Relaxed crystal structures

K2LiInSb2 (Ibam), relaxed in r2SCAN+rVV10:
{"group": "Ibam", "cell": {"a": 6.762, "b": 16.083, "c": 6.93}, "sites": [["K", "8j", 0.2429, 0.1712, 0], ["Li", "4a", 0, 0, 0.25], ["In", "4b", 0.5, 0, 0.25], ["Sb", "8j", 0.244, 0.3979, 0]]}

CsRbKSb (F-43m), relaxed in r2SCAN+rVV10:
{"group": "F-43m", "cell": {"a": 8.683}, "sites": [["Sb", "4a", 0, 0, 0], ["Cs", "4b", 0.5, 0.5, 0.5], ["K", "4c", 0.25, 0.25, 0.25], ["Rb", "4d", 0.75, 0.75, 0.75]]}

CsK2Cd3Sb3 (P63/mcm), relaxed in r2SCAN+rVV10:
{"group": "P6_3/mcm", "cell": {"a": 8.362, "c": 10.699}, "sites": [["Cs", "2b", 0, 0, 0], ["K", "4d", "1/3", "2/3", 0], ["Cd", "6g", 0.3323, 0, 0.25], ["Sb", "6g", 0.6622, 0, 0.25]]}

CsK2Zn3Sb3 (P63/mcm), relaxed in r2SCAN+rVV10:
{"group": "P6_3/mcm", "cell": {"a": 7.834, "c": 11.015}, "sites": [["Cs", "2b", 0, 0, 0], ["K", "4d", "1/3", "2/3", 0], ["Zn", "6g", 0.3316, 0, 0.25], ["Sb", "6g", 0.6614, 0, 0.25]]}

KCdInSb2 (I-4m2), relaxed in r2SCAN+rVV10:
{"group": "I-4m2", "cell": {"a": 4.568, "c": 15.401}, "sites": [["K", "2a", 0, 0, 0], ["Cd", "2c", 0, 0.5, 0.25], ["In", "2d", 0, 0.5, 0.75], ["Sb", "4e", 0, 0, 0.3698]]}

KMgInSb2 (I-4m2), relaxed in r2SCAN+rVV10:
{"group": "I-4m2", "cell": {"a": 4.563, "c": 15.343}, "sites": [["K", "2a", 0, 0, 0], ["Mg", "2c", 0, 0.5, 0.25], ["In", "2d", 0, 0.5, 0.75], ["Sb", "4e", 0, 0, 0.3672]]}

KCaInSb2 (Cmme), relaxed in r2SCAN+rVV10:
{"group": "Cmme", "cell": {"a": 7.126, "b": 15.316, "c": 6.818}, "sites": [["In", "4a", 0.25, 0, 0], ["Ca", "4b", 0.25, 0, 0.5], ["Sb", "8m", 0, 0.1127, 0.2246], ["K", "4g", 0, 0.25, 0.7856]]}

KMgInSb2 (Cmme), relaxed in r2SCAN+rVV10:
{"group": "Cmme", "cell": {"a": 6.575, "b": 15.44, "c": 6.375}, "sites": [["In", "4a", 0.25, 0, 0], ["Mg", "4b", 0.25, 0, 0.5], ["Sb", "8m", 0, 0.1156, 0.2516], ["K", "4g", 0, 0.25, 0.7658]]}

KNaSnSb2 (I-4m2), relaxed in r2SCAN+rVV10:
{"group": "I-4m2", "cell": {"a": 4.921, "c": 13.324}, "sites": [["K", "2a", 0, 0, 0], ["Na", "2c", 0, 0.5, 0.25], ["Sn", "2d", 0, 0.5, 0.75], ["Sb", "4e", 0, 0, 0.3863]]}

KCaInSb2 (I-4m2), relaxed in r2SCAN+rVV10:
{"group": "I-4m2", "cell": {"a": 4.803, "c": 14.936}, "sites": [["K", "2a", 0, 0, 0], ["Ca", "2c", 0, 0.5, 0.25], ["In", "2d", 0, 0.5, 0.75], ["Sb", "4e", 0, 0, 0.3731]]}

KMgInSb2 (Pnma), relaxed in r2SCAN+rVV10:
{"group": "Pnma", "cell": {"a": 11.414, "b": 4.673, "c": 12.145}, "sites": [["K", "4c", 0.2559, 0.25, 0.3172], ["In", "4c", 0.0426, 0.25, 0.6219], ["Mg", "4c", 0.0972, 0.25, 0.0481], ["Sb", "4c", 0.4729, 0.25, 0.6575], ["Sb", "4c", 0.3467, 0.25, 0.0326]]}

KMgInSb2 (Pmc21), relaxed in r2SCAN+rVV10:
{"group": "Pmc2_1", "cell": {"a": 4.658, "b": 12.067, "c": 11.59}, "sites": [["K", "2a", 0, 0.0686, 0.252], ["In", "2a", 0, 0.3671, 0.045], ["In", "2a", 0, 0.7925, 0.1075], ["Sb", "2a", 0, 0.4106, 0.4728], ["Sb", "2a", 0, 0.7885, 0.3522], ["K", "2b", 0.5, 0.4265, 0.7461], ["Mg", "2b", 0.5, 0.1355, 0.9609], ["Mg", "2b", 0.5, 0.6972, 0.8987], ["Sb", "2b", 0.5, 0.0945, 0.5188], ["Sb", "2b", 0.5, 0.7174, 0.6568]]}

KMgInSb2 (P3m1), relaxed in r2SCAN+rVV10:
{"group": "P3m1", "cell": {"a": 4.682, "c": 8.555}, "sites": [["K", "1a", 0, 0, 0], ["Sb", "1b", "1/3", "2/3", 0.2627], ["In", "1b", "1/3", "2/3", 0.5968], ["Mg", "1c", "2/3", "1/3", 0.3542], ["Sb", "1c", "2/3", "1/3", 0.7218]]}
